Relaxed structures from a DFT study of HCN adsorbed on Si/Ti-terminated C54-TiSi2(131) (axes a < b < c)

They can include metastable forms and reference structures, such as a clean host or a free molecule. Learned potentials proposed many of the starting structures, and made any amorphous part.

A slab (CHNSi48Ti24), relaxed in rev-vdW-DF2 with the first 36 atoms held:
75
Lattice="11.2998 0 0 -0.3276 9.7828 0 0 0 22.5" pbc="T T F"
Ti 2.534 0.134 6.02
Si -0.004 1.211 6
Si 8.731 2.317 6.04
Ti 6.192 3.394 6.02
Si 3.653 4.472 6
Si 1.088 5.578 6.04
Ti 9.849 6.655 6.02
Si 7.311 7.733 6
Si 4.746 8.839 6.04
Si 6.667 0.95 6.576
Si 4.103 2.057 6.615
Ti 1.564 3.134 6.596
Si 10.325 4.211 6.576
Si 7.76 5.317 6.615
Ti 5.221 6.395 6.596
Si 2.682 7.472 6.576
Si 0.117 8.578 6.615
Ti 8.879 9.656 6.596
Si 4.083 0.167 8.302
Si 1.518 1.274 8.342
Ti 10.279 2.351 8.322
Si 7.74 3.428 8.302
Si 5.175 4.535 8.342
Ti 2.636 5.612 8.322
Si 0.098 6.689 8.302
Si 8.832 7.796 8.342
Ti 6.294 8.873 8.322
Si 8.189 1.013 8.918
Ti 5.651 2.09 8.898
Si 3.112 3.168 8.878
Si 0.547 4.274 8.918
Ti 9.308 5.351 8.898
Si 6.769 6.428 8.878
Si 4.204 7.535 8.918
Ti 1.666 8.612 8.898
Si 10.427 9.69 8.878
Si 0.534 2.376 10.61
Si 9.315 3.462 10.591
Si 4.152 5.662 10.593
Si 7.819 8.918 10.641
Si 5.586 0.276 10.707
Ti 3.045 1.323 10.672
Ti 6.698 4.574 10.677
Si 1.606 6.799 10.705
Ti 10.358 7.852 10.677
Ti 9.735 1.03 11.212
Si 7.242 2.141 11.176
Ti 2.087 4.31 11.231
Si 10.905 5.407 11.179
Si 8.288 6.49 11.22
Si 3.236 8.672 11.192
Si 4.589 3.264 11.26
Ti 5.745 7.565 11.267
Si 0.628 9.776 11.277
Si 8.44 4.419 12.754
Ti 7.111 0.338 12.922
Si 4.678 1.338 12.947
Ti 10.808 3.513 12.865
Si 5.526 5.704 12.901
Ti 3.132 6.797 12.901
Si 1.996 2.455 12.96
Si 0.655 7.806 12.971
Si 9.287 9.009 13
Ti 6.264 3.395 13.423
Ti 2.535 0.009 13.46
Si -0.035 1.03 13.489
Si 3.601 4.314 13.517
Si 1.048 5.396 13.519
Ti 9.766 6.473 13.504
Si 7.201 7.751 13.488
Si 4.683 8.716 13.54
Si 8.814 2.058 13.592
C 7.152 5.198 14.191
N 7.868 6.4 14.414
H 6.968 4.593 15.138

A slab (CHNSi48Ti24), relaxed in rev-vdW-DF2 with the first 36 atoms held:
75
Lattice="11.2998 0 0 -0.3276 9.7828 0 0 0 22.5" pbc="T T F"
Ti 2.534 0.134 6.02
Si -0.004 1.211 6
Si 8.731 2.317 6.04
Ti 6.192 3.394 6.02
Si 3.653 4.472 6
Si 1.088 5.578 6.04
Ti 9.849 6.655 6.02
Si 7.311 7.733 6
Si 4.746 8.839 6.04
Si 6.667 0.95 6.576
Si 4.103 2.057 6.615
Ti 1.564 3.134 6.596
Si 10.325 4.211 6.576
Si 7.76 5.317 6.615
Ti 5.221 6.395 6.596
Si 2.682 7.472 6.576
Si 0.117 8.578 6.615
Ti 8.879 9.656 6.596
Si 4.083 0.167 8.302
Si 1.518 1.274 8.342
Ti 10.279 2.351 8.322
Si 7.74 3.428 8.302
Si 5.175 4.535 8.342
Ti 2.636 5.612 8.322
Si 0.098 6.689 8.302
Si 8.832 7.796 8.342
Ti 6.294 8.873 8.322
Si 8.189 1.013 8.918
Ti 5.651 2.09 8.898
Si 3.112 3.168 8.878
Si 0.547 4.274 8.918
Ti 9.308 5.351 8.898
Si 6.769 6.428 8.878
Si 4.204 7.535 8.918
Ti 1.666 8.612 8.898
Si 10.427 9.69 8.878
Si 0.539 2.372 10.597
Si 9.321 3.47 10.591
Si 4.162 5.654 10.605
Si 7.832 8.913 10.633
Si 5.586 0.276 10.705
Ti 3.047 1.33 10.677
Ti 6.712 4.577 10.679
Si 1.605 6.794 10.699
Ti 10.364 7.856 10.68
Ti 9.74 1.04 11.207
Si 7.24 2.144 11.184
Ti 2.078 4.311 11.202
Si 10.888 5.405 11.179
Si 3.236 8.671 11.185
Si 4.605 3.262 11.278
Si 8.291 6.497 11.254
Ti 5.744 7.568 11.263
Si 0.628 9.773 11.279
Ti 10.825 3.503 12.849
Si 8.405 4.419 12.803
Si 5.508 5.65 12.838
Ti 7.121 0.326 12.905
Ti 3.144 6.813 12.913
Si 4.672 1.332 12.953
Si 1.98 2.467 12.953
Si 0.678 7.8 12.975
Si 9.277 9.017 12.99
Ti 2.536 0.005 13.451
Si 11.262 1.025 13.475
Ti 6.239 3.331 13.456
Si 3.539 4.312 13.526
Si 1.069 5.383 13.516
Ti 9.769 6.484 13.475
Si 7.188 7.707 13.499
Si 4.686 8.732 13.539
Si 8.805 2.075 13.565
C 8.095 5.259 14.478
N 8.012 6.629 14.588
H 8.364 4.703 15.392

A slab (CHNSi48Ti24), relaxed in rev-vdW-DF2 with the first 36 atoms held:
75
Lattice="11.2998 0 0 -0.3276 9.7828 0 0 0 22.5" pbc="T T F"
Ti 2.534 0.134 6.02
Si -0.004 1.211 6
Si 8.731 2.317 6.04
Ti 6.192 3.394 6.02
Si 3.653 4.472 6
Si 1.088 5.578 6.04
Ti 9.849 6.655 6.02
Si 7.311 7.733 6
Si 4.746 8.839 6.04
Si 6.667 0.95 6.576
Si 4.103 2.057 6.615
Ti 1.564 3.134 6.596
Si 10.325 4.211 6.576
Si 7.76 5.317 6.615
Ti 5.221 6.395 6.596
Si 2.682 7.472 6.576
Si 0.117 8.578 6.615
Ti 8.879 9.656 6.596
Si 4.083 0.167 8.302
Si 1.518 1.274 8.342
Ti 10.279 2.351 8.322
Si 7.74 3.428 8.302
Si 5.175 4.535 8.342
Ti 2.636 5.612 8.322
Si 0.098 6.689 8.302
Si 8.832 7.796 8.342
Ti 6.294 8.873 8.322
Si 8.189 1.013 8.918
Ti 5.651 2.09 8.898
Si 3.112 3.168 8.878
Si 0.547 4.274 8.918
Ti 9.308 5.351 8.898
Si 6.769 6.428 8.878
Si 4.204 7.535 8.918
Ti 1.666 8.612 8.898
Si 10.427 9.69 8.878
Si 0.504 2.399 10.617
Si 4.161 5.663 10.633
Ti 10.345 7.837 10.635
Si 7.829 8.897 10.606
Si 5.601 0.26 10.691
Ti 3.039 1.337 10.706
Si 9.253 3.515 10.673
Ti 6.7 4.597 10.697
Si 1.62 6.771 10.665
Si 0.913 0.007 11.222
Ti 9.726 1.044 11.19
Si 7.219 2.155 11.19
Ti 2.079 4.298 11.207
Si 10.88 5.402 11.163
Ti 5.737 7.571 11.25
Si 3.227 8.666 11.167
Si 8.265 6.518 11.313
Si 4.598 3.258 11.367
Si 0.606 7.809 12.773
Ti 7.178 0.258 12.864
Si 4.699 1.231 12.913
Ti 10.801 3.547 12.869
Si 8.339 4.522 12.941
Si 9.352 9 12.946
Si 1.986 2.499 12.982
Si 5.614 5.653 12.957
Ti 3.116 6.923 13.022
Ti 9.923 6.459 13.449
Si 11.221 1.08 13.486
Si 8.779 2.084 13.52
Ti 6.228 3.233 13.478
Si 1.115 5.385 13.484
Ti 2.136 9.729 13.452
Si 3.601 4.344 13.558
Si 7.639 7.503 13.701
Si 5.434 8.14 13.771
N 3.028 8.502 14.539
C 4.042 7.734 14.94
H 4.086 7.232 15.915

A slab (CHNSi48Ti24), relaxed in rev-vdW-DF2 with the first 36 atoms held:
75
Lattice="11.2998 0 0 -0.3276 9.7828 0 0 0 22.5" pbc="T T F"
Ti 2.534 0.134 6.02
Si -0.004 1.211 6
Si 8.731 2.317 6.04
Ti 6.192 3.394 6.02
Si 3.653 4.472 6
Si 1.088 5.578 6.04
Ti 9.849 6.655 6.02
Si 7.311 7.733 6
Si 4.746 8.839 6.04
Si 6.667 0.95 6.576
Si 4.103 2.057 6.615
Ti 1.564 3.134 6.596
Si 10.325 4.211 6.576
Si 7.76 5.317 6.615
Ti 5.221 6.395 6.596
Si 2.682 7.472 6.576
Si 0.117 8.578 6.615
Ti 8.879 9.656 6.596
Si 4.083 0.167 8.302
Si 1.518 1.274 8.342
Ti 10.279 2.351 8.322
Si 7.74 3.428 8.302
Si 5.175 4.535 8.342
Ti 2.636 5.612 8.322
Si 0.098 6.689 8.302
Si 8.832 7.796 8.342
Ti 6.294 8.873 8.322
Si 8.189 1.013 8.918
Ti 5.651 2.09 8.898
Si 3.112 3.168 8.878
Si 0.547 4.274 8.918
Ti 9.308 5.351 8.898
Si 6.769 6.428 8.878
Si 4.204 7.535 8.918
Ti 1.666 8.612 8.898
Si 10.427 9.69 8.878
Si 0.509 2.396 10.616
Si 4.181 5.68 10.621
Si 5.582 0.269 10.705
Ti 3.037 1.336 10.673
Si 9.258 3.511 10.673
Ti 6.702 4.582 10.685
Si 1.615 6.773 10.665
Ti 10.368 7.835 10.657
Si 7.829 8.903 10.659
Ti 9.733 1.038 11.21
Si 7.226 2.134 11.202
Si 4.601 3.28 11.241
Ti 2.091 4.315 11.192
Si 10.895 5.389 11.159
Si 8.305 6.485 11.206
Si 3.207 8.673 11.158
Si 0.927 0.013 11.274
Ti 5.738 7.596 11.359
Si 4.597 1.364 12.888
Si 1.958 2.499 12.949
Ti 10.781 3.547 12.882
Si 8.323 4.553 12.937
Ti 3.159 6.806 12.891
Si 0.704 7.805 12.868
Ti 7.097 0.246 12.962
Si 5.637 5.684 12.983
Si 9.362 8.965 12.954
Ti 2.478 0.041 13.423
Ti 9.916 6.493 13.401
Si 11.256 1.074 13.488
Si 8.734 2.096 13.504
Ti 6.201 3.266 13.467
Si 3.592 4.313 13.471
Si 1.123 5.369 13.513
Si 7.458 7.434 13.523
Si 4.535 8.811 13.602
C 6.947 8.678 14.841
N 5.755 9.267 14.8
H 7.634 8.927 15.666

A slab (CHNSi48Ti24), relaxed in rev-vdW-DF2 with the first 36 atoms held:
75
Lattice="11.2998 0 0 -0.3276 9.7828 0 0 0 22.5" pbc="T T F"
Ti 2.534 0.134 6.02
Si -0.004 1.211 6
Si 8.731 2.317 6.04
Ti 6.192 3.394 6.02
Si 3.653 4.472 6
Si 1.088 5.578 6.04
Ti 9.849 6.655 6.02
Si 7.311 7.733 6
Si 4.746 8.839 6.04
Si 6.667 0.95 6.576
Si 4.103 2.057 6.615
Ti 1.564 3.134 6.596
Si 10.325 4.211 6.576
Si 7.76 5.317 6.615
Ti 5.221 6.395 6.596
Si 2.682 7.472 6.576
Si 0.117 8.578 6.615
Ti 8.879 9.656 6.596
Si 4.083 0.167 8.302
Si 1.518 1.274 8.342
Ti 10.279 2.351 8.322
Si 7.74 3.428 8.302
Si 5.175 4.535 8.342
Ti 2.636 5.612 8.322
Si 0.098 6.689 8.302
Si 8.832 7.796 8.342
Ti 6.294 8.873 8.322
Si 8.189 1.013 8.918
Ti 5.651 2.09 8.898
Si 3.112 3.168 8.878
Si 0.547 4.274 8.918
Ti 9.308 5.351 8.898
Si 6.769 6.428 8.878
Si 4.204 7.535 8.918
Ti 1.666 8.612 8.898
Si 10.427 9.69 8.878
Si 5.646 0.21 10.604
Ti 3.047 1.303 10.639
Si 0.499 2.397 10.575
Si 4.166 5.656 10.624
Si 7.842 8.902 10.617
Si 9.256 3.536 10.705
Ti 6.705 4.598 10.681
Si 1.603 6.794 10.705
Ti 10.361 7.846 10.675
Ti 9.732 1.047 11.231
Si 7.242 2.151 11.179
Si 10.881 5.412 11.194
Ti 5.744 7.555 11.224
Si 3.258 8.663 11.184
Si 0.938 0.001 11.254
Si 4.61 3.248 11.262
Ti 2.095 4.303 11.261
Si 8.272 6.517 11.283
Si 4.765 1.226 12.782
Si 1.866 2.412 12.833
Ti 7.136 0.263 12.876
Ti 10.797 3.525 12.901
Ti 3.135 6.837 12.916
Si 8.326 4.549 12.976
Si 5.638 5.737 13.01
Si 0.689 7.839 12.959
Si 9.301 8.976 12.963
Ti 2.604 0.116 13.445
Ti 6.165 3.227 13.45
Si 11.245 1.038 13.532
Si 8.703 2.135 13.523
Si 3.579 4.435 13.502
Si 1.027 5.443 13.526
Ti 9.856 6.534 13.465
Si 7.278 7.561 13.498
Si 4.808 8.587 13.598
N 3.378 1.733 14.161
C 4.103 2.912 14.52
H 4.261 3.025 15.609
